Relaxed structures from a DFT study of an O vacancy near the interface of amorphous HfO2 on amorphous In3GaZn2O8

They can include metastable forms and reference structures, such as a clean host or a free molecule. Learned potentials proposed many of the starting structures, and made any amorphous part.

A periodic cell (Ga20Hf80In60O319Zn40), relaxed in HSE06:
519
Lattice="11 11 0 -11 11 0 0 0 26.6804" pbc="T T T"
O 4.34 5.784 0.328
In 1.72 9.248 0.273
O 4.335 16.776 0.325
In 1.717 20.243 0.261
O -5.957 11.03 0.531
O 5.04 11.033 0.541
O -7.526 8.285 0.719
O 3.48 8.293 0.728
Ga 0.837 15.075 0.746
Ga 0.835 4.077 0.76
O -0.487 5.399 0.926
In -1.356 12.825 0.948
O -0.484 16.397 0.913
In -1.358 1.825 0.962
O 0.405 7.793 1.126
Zn -5.933 12.886 1.109
Zn 5.069 12.901 1.093
O 0.404 18.789 1.117
O -3.972 5.31 1.437
Zn -4.096 7.4 1.425
Zn 6.904 7.409 1.428
O -3.98 16.316 1.426
O -3.567 9.673 1.472
O 7.44 9.663 1.464
O -2.143 7.361 1.579
O -2.14 18.352 1.575
In -1.378 9.402 1.799
In -1.387 20.401 1.791
O 0.608 2.589 1.924
O 0.713 10.216 1.916
In -9.089 11.942 1.929
In 1.9 11.951 1.943
O 0.593 13.595 1.902
O 0.7 21.218 1.896
O 1.941 5.068 1.974
In -6.149 9.523 1.958
In 4.848 9.523 1.971
O 1.937 16.054 1.983
In 3.67 6.529 2.111
In 3.654 17.523 2.103
Zn -3.779 11.416 2.299
Zn 7.215 11.419 2.269
In -2.113 16.277 2.336
In -2.101 5.272 2.356
Ga 0.736 6.465 2.408
O -7.436 13.154 2.443
O 3.555 13.176 2.41
Zn -5.067 15.133 2.44
Ga 0.728 17.457 2.391
O -1.756 11.416 2.479
O 9.231 11.415 2.495
O -4.551 13.289 2.509
O 6.428 13.287 2.535
Zn 5.943 15.14 2.471
O -1.829 3.209 2.769
O -5.629 7.63 2.757
O 5.383 7.631 2.775
O -1.835 14.222 2.764
O -7.887 10.411 2.925
O 3.117 10.423 2.951
Zn 3.024 3.823 3.276
O 2.127 7.362 3.268
Zn 3.019 14.816 3.306
O 2.107 18.359 3.265
O 4.609 5.041 3.453
O 5.793 10.707 3.543
O 4.595 16.045 3.453
O -5.234 10.713 3.551
O -0.512 5.991 3.662
In 1.546 9.25 3.723
O -0.499 16.938 3.652
In 1.524 20.256 3.691
Zn 4.258 11.88 3.798
O -0.73 9.119 3.901
Zn -6.798 11.844 3.862
O -0.752 20.095 3.878
In 0.009 3.333 4.005
Zn -3.233 13.445 3.968
Zn 7.774 13.428 3.983
In -0.017 14.419 3.986
O -3.12 5.635 4.233
O -3.105 16.634 4.242
O 0.656 1.269 4.324
O 0.648 12.339 4.294
In -1.046 11.145 4.523
In 9.932 11.112 4.536
In -5.257 6.599 4.66
In 5.777 6.571 4.682
In -1.776 7.404 4.661
In -1.765 18.381 4.663
O 1.852 3.99 4.766
O 1.844 14.967 4.809
O -3.735 8.107 4.862
O 7.279 8.099 4.888
O -2.984 11.684 4.938
O 8.005 11.677 4.981
In -4.378 9.946 5.321
In 6.646 9.943 5.337
O 3.48 12.416 5.429
O -7.539 12.318 5.525
O -1.232 3.638 5.616
O -1.207 14.683 5.646
O 3.849 6.883 5.73
O -9.166 9.336 5.739
O -3.943 14.09 5.68
O 7.042 14.099 5.686
O 3.804 17.927 5.68
Ga -2.937 4.658 5.835
O 1.848 9.182 5.783
Ga -2.922 15.654 5.857
In 2.621 5.218 6.25
In 1.525 12.311 6.214
In 2.587 16.285 6.246
O -4.708 5.534 6.349
O -6.269 9.716 6.33
O 4.713 9.768 6.258
In -9.484 12.082 6.27
O -4.686 16.491 6.375
O -1.142 7.95 6.549
Ga -7.671 8.492 6.521
Ga 3.402 8.469 6.52
O 10.622 11.012 6.547
O -0.296 11.063 6.525
O -1.053 18.889 6.526
Ga 4.258 11.482 6.809
Ga -6.751 11.408 6.935
In -3.38 12.43 6.943
Zn -5.5 14.6 6.897
Zn 5.497 14.625 6.895
Zn 0.292 9.181 6.958
In 7.595 12.434 6.982
Zn 0.318 20.161 6.994
O -3.558 10.368 7.193
O 7.357 10.383 7.261
O -2.195 5.308 7.411
O 0.957 5.463 7.412
O -5.436 12.574 7.417
O 5.541 12.608 7.421
O 3.818 15.281 7.521
O -2.196 16.311 7.453
O 1.002 16.526 7.502
In -0.482 3.912 7.636
O 3.839 4.256 7.562
In -0.458 15.002 7.679
O 2.733 11.415 7.803
O 0.838 2.228 7.928
Ga -1.927 7.048 7.903
O -8.278 11.27 7.926
O 0.843 13.316 7.934
Ga -1.849 18.056 7.919
O -1.943 2.303 8.089
O -1.926 13.296 8.072
Zn -4.687 6.087 8.168
Zn -4.545 17.006 8.231
O 2.773 19.123 8.241
O 3.057 8.217 8.347
O 7.526 7.574 8.595
In -0.68 11.573 8.558
In 10.284 11.57 8.588
O -3.509 7.574 8.723
O -4.648 15.051 8.839
O 6.335 15.129 8.813
O 0.548 9.747 8.86
O 0.434 20.756 8.886
Zn 1.448 17.728 9.006
Zn 1.173 6.387 9.064
In 7.015 9.55 9.125
In -3.956 9.688 9.087
O -0.699 7.009 9.268
O -0.62 18.027 9.303
In 2.655 10.04 9.378
Zn -5.564 12.29 9.43
Zn 5.402 12.299 9.428
Zn -8.877 12.923 9.381
Zn 2.097 13.098 9.403
In 4.359 4.401 9.641
In -8.411 9.777 9.55
O -5.992 10.37 9.568
O 4.951 10.38 9.624
In 4.318 15.489 9.568
O -1.909 10.015 9.697
O -3.691 12.174 9.723
In -2.991 3.392 9.783
O -0.962 4.255 9.786
O -5.747 6.449 9.849
O 8.986 10.061 9.771
O 7.256 12.342 9.782
In -2.973 14.307 9.761
O -1.009 15.244 9.807
O 5.296 6.374 9.9
O -7.002 13.402 9.92
O 3.992 13.481 9.91
O 2.619 5.551 10.132
Ga -0.463 8.769 10.239
In 3.548 7.409 10.269
O 2.654 16.661 10.261
Ga -0.548 19.793 10.278
O -0.58 1.221 10.529
O -0.555 12.201 10.505
O 1.274 7.79 10.663
O 2.325 11.517 10.735
O 1.318 19.042 10.726
Ga -1.235 5.903 10.821
O -8.704 11.443 10.756
Ga -1.278 16.925 10.793
In -4.004 7.082 10.999
O 6.513 8.945 11.137
O 1.692 2.981 11.215
O -3.017 5.278 11.18
O -4.326 9.108 11.159
In -2.438 11.532 11.246
O 1.632 13.997 11.188
O -3.037 16.251 11.204
In 3.756 18.189 11.161
O -1.84 7.666 11.337
In 8.509 11.625 11.264
O -1.903 18.664 11.331
In 6.787 6.929 11.417
O 3.475 9.015 11.543
O -7.426 9.158 11.55
Ga -5.834 10.132 11.534
In -0.353 3.049 11.613
Ga 5.073 10.041 11.592
In -0.403 14.038 11.591
O -2.451 2.736 11.799
Zn -10.264 11.372 11.848
O -2.492 13.659 11.763
Zn 0.774 11.38 11.851
In 3.58 12.937 11.949
O -0.095 9.638 12.015
In -7.424 12.94 11.957
O 4.129 4.176 12.058
In 2.104 4.824 12.104
O 4.031 15.076 12.135
In 2.015 15.802 12.12
O -0.228 20.68 12.088
O -0.102 5.229 12.156
O 5.374 11.816 12.246
O -5.561 11.883 12.223
O -0.158 16.243 12.165
O -5.594 6.765 12.555
In 1.434 8.282 12.724
In 1.291 19.323 12.802
Zn -2.91 4.236 12.943
Zn -2.965 15.144 12.916
O -2.848 10.688 13.047
O 7.995 10.656 12.986
In -1.805 8.784 13.1
O -0.173 12.511 13.142
In -1.912 19.791 13.081
O -0.176 1.494 13.168
Ga 5.092 5.324 13.183
O 2.59 17.603 13.169
Ga 4.985 16.109 13.279
O 2.292 6.465 13.421
O 5.175 9.761 13.643
O -8.358 12.01 13.576
O 2.607 11.996 13.557
O -5.774 9.858 13.673
O -4.64 15.103 13.757
O 6.409 15.108 13.79
O 1.243 3.896 13.937
O -0.261 7.54 13.874
Zn 5.773 7.898 13.946
O 1.206 14.929 13.943
O -0.337 18.495 13.869
O 7.669 7.675 14.023
Zn -5.098 8.054 13.998
O -3.242 7.749 14.092
Hf -4.63 11.419 14.215
Hf 6.342 11.355 14.201
Zn -7.611 10.361 14.335
O -1.722 4.646 14.408
Hf 0.095 5.633 14.37
Zn 3.365 10.358 14.351
O -1.82 15.58 14.413
Hf -0.054 16.576 14.369
Hf 1.201 2.031 14.681
O -8.765 8.768 14.651
O 2.253 8.76 14.67
Zn -1.224 11.722 14.672
Zn 9.799 11.736 14.736
Hf 1.179 13.026 14.689
O 4.332 5.318 14.948
O 4.332 16.309 15.013
O -5.794 12.919 15.076
O 5.242 12.916 15.079
Hf 3.135 17.998 15.348
Hf 3.107 6.96 15.376
O -10.505 10.936 15.396
O 0.486 10.958 15.381
O 8.067 11.433 15.372
O -2.928 11.454 15.393
Zn -2.744 17.706 15.546
Zn -2.657 6.733 15.56
O -0.55 2.433 15.681
O 4.887 7.945 15.675
O -6.109 7.989 15.671
O -0.568 13.438 15.654
Hf -5.216 14.913 15.71
Hf 5.862 14.895 15.762
O 1.471 16.921 15.803
O 1.532 5.823 15.942
O 5.831 10.733 16.151
O -5.134 10.778 16.189
O -8.536 13.375 16.237
O 2.466 13.4 16.217
O -1.015 16.95 16.243
O -0.94 5.986 16.254
O -7.874 10.72 16.292
O 3.106 10.745 16.295
Hf -1.705 3.905 16.41
O -4.01 5.455 16.364
O -3.534 13.81 16.367
O 7.528 13.817 16.365
Hf -1.767 14.857 16.432
O -4.063 16.44 16.372
Hf -9.62 9.739 16.681
Hf 1.367 9.742 16.664
Hf -6.66 12.229 16.841
Hf 4.352 12.227 16.828
O 7.641 7.938 17.038
O -3.357 7.944 17.062
Hf -5.188 8.942 17.203
Hf 5.806 8.923 17.191
O 2.478 7.843 17.293
Hf -3.227 11.934 17.313
Hf 7.801 11.933 17.306
O -6.328 14.398 17.323
O 4.697 14.383 17.321
O 2.485 18.824 17.259
O -0.204 8.313 17.392
O -0.204 19.289 17.378
O 0.122 4.108 17.621
O 0.131 15.121 17.589
Hf 0.635 17.415 17.629
Hf 0.645 6.44 17.69
O -1.541 10.701 17.671
O 9.474 10.689 17.66
Hf 2.002 3.326 17.91
Hf 2.007 14.322 17.904
O -2.357 4.662 18.205
O -1.758 13.097 18.235
O -2.373 15.661 18.215
O -1.768 2.066 18.277
Hf -3.905 6.027 18.334
Hf -1.966 8.825 18.345
O -5.064 12.279 18.326
O 5.955 12.27 18.302
Hf -3.929 17.018 18.336
Hf -1.962 19.812 18.331
O -5.687 7.396 18.427
O 5.303 7.387 18.427
O -6.504 9.898 18.532
O 4.496 9.89 18.523
O -3.785 10.032 18.526
O 7.219 10.022 18.503
O -9.711 10.678 18.479
O 1.285 10.684 18.466
O -7.64 12.909 18.681
O 3.368 12.904 18.668
O 2.178 16.188 18.699
O 2.18 5.172 18.75
O 0.893 2.137 19.133
O 0.896 13.142 19.117
Hf -0.519 0.567 19.236
Hf -0.516 11.576 19.223
O -5.025 15.819 19.336
O 5.985 15.812 19.305
Hf -0.961 3.677 19.44
Hf 3.61 8.147 19.383
Hf -7.371 8.152 19.397
Hf -5.765 14.006 19.438
Hf 5.251 13.999 19.434
Hf -0.951 14.69 19.428
O -0.318 5.878 19.524
O -2.647 7.196 19.497
O -0.314 16.891 19.499
O -2.661 18.194 19.485
O 1.491 7.718 19.753
O 1.517 18.735 19.756
O -0.985 9.505 20.001
Hf -5.109 10.705 20.033
Hf 5.897 10.691 20.019
O -0.981 20.49 19.991
Hf -8.505 11.689 20.086
Hf 2.501 11.68 20.072
O -4.181 13.449 20.51
O 6.825 13.445 20.512
Hf 1.532 16.793 20.627
O 3.633 17.557 20.649
O -1.171 1.944 20.72
O -2.297 4.51 20.732
Hf 1.526 5.78 20.656
O 3.62 6.579 20.672
O -8.28 9.727 20.748
O 2.714 9.715 20.732
O -6.489 12.042 20.726
O 4.517 12.031 20.713
O -1.165 12.953 20.697
O -2.281 15.51 20.734
O -5.931 9.032 20.91
O 5.072 9.035 20.907
O 0.475 3.998 21.049
O -10.362 11.193 21.006
O 0.643 11.197 20.994
O 0.493 15.002 21.022
Hf -1.7 6.348 21.142
O 4.313 14.689 21.145
Hf -1.701 17.356 21.128
Hf 0.705 9.084 21.19
O -6.699 14.696 21.155
Hf 0.711 20.084 21.189
O -3.687 10.641 21.392
O 7.326 10.637 21.372
O -8.699 12.933 21.719
O 2.309 12.929 21.704
O 0.105 6.988 21.894
O 0.107 17.99 21.876
Hf -3.519 14.496 21.993
Hf 7.484 14.489 22
Hf 0.32 2.152 22.081
O -2.956 7.614 22.104
Hf 0.328 13.156 22.065
O -2.954 18.619 22.098
Hf 4.393 5.497 22.231
Hf 4.395 16.493 22.224
O -4.588 5.213 22.394
O -4.589 16.218 22.391
O 2.259 16.643 22.527
O 2.259 5.639 22.55
Hf -7.096 9.148 22.598
Hf 3.905 9.143 22.591
Hf 4.157 13.147 22.645
Hf -2.788 9.528 22.667
Hf 8.212 9.532 22.663
Hf -6.847 13.155 22.653
O 1.964 8.571 22.821
O -0.772 9.409 22.798
O 1.965 19.568 22.823
O -0.774 20.412 22.798
O -2.141 5.365 23.085
O -6.789 11.042 23.124
O 4.212 11.038 23.12
O -2.14 16.373 23.077
O -2.114 2.624 23.29
O -6.204 7.377 23.272
O 4.797 7.38 23.277
O -4.806 13.365 23.261
O 6.193 13.36 23.264
O -2.111 13.624 23.274
O 4.04 4.055 23.641
O 4.035 15.05 23.628
O 0.603 0.682 23.726
O 0.601 11.685 23.717
O 0.421 3.251 23.825
Hf -3.731 6.589 23.804
Hf 1.351 6.878 23.828
O 0.425 14.254 23.806
Hf -3.73 17.592 23.799
Hf 1.354 17.87 23.815
O -3.712 8.649 24.27
O 7.286 8.651 24.264
O -2.378 10.916 24.251
O 8.616 10.919 24.256
Hf -1.28 15.217 24.541
Hf -1.282 4.219 24.557
O -7.79 12.831 24.564
O 3.21 12.827 24.555
Hf -0.48 10.256 24.687
Hf -3.46 12.707 24.671
Hf 7.533 12.712 24.685
Hf -0.484 21.256 24.688
O -0.063 5.919 24.914
O -7.249 9.211 24.851
O 3.749 9.211 24.851
O -4.857 11.199 24.945
O -0.062 16.917 24.902
O -5.239 5.811 25.005
O 5.762 5.814 25.003
O 6.139 11.199 24.952
O 2.815 17.314 25.039
O 2.812 6.318 25.052
O 0.596 8.515 25.247
O 0.593 19.513 25.239
Hf 1.171 1.909 25.263
Hf -6.866 11.127 25.265
Hf 4.13 11.124 25.268
Hf 1.173 12.909 25.252
O -2.956 3.513 25.498
O -2.58 6.256 25.49
O -2.961 14.514 25.48
O -2.579 17.258 25.484
Hf 3.85 4.347 25.607
Hf -6.506 7.401 25.59
Hf 4.495 7.403 25.59
Hf 3.856 15.344 25.595
Hf -3.694 9.9 26.078
Hf 7.305 9.894 26.071
O -0.151 0.58 26.195
O -0.401 3.13 26.219
O -1.692 9.158 26.221
O -0.145 11.579 26.19
O -0.403 14.13 26.198
O -1.693 20.154 26.216
O 2.165 3.518 26.285
Zn -4.237 4.697 26.312
O 2.166 14.524 26.268
Zn -4.238 15.693 26.302
Hf -0.968 7.117 26.368
O -5.735 14.199 26.412
O 5.278 14.189 26.381
Hf -0.966 18.115 26.355
O -8.619 11.298 26.507
O 2.382 11.3 26.51
O -4.953 8.313 26.561
O 6.048 8.312 26.557
O -3.041 11.97 26.627
O 7.951 11.969 26.645
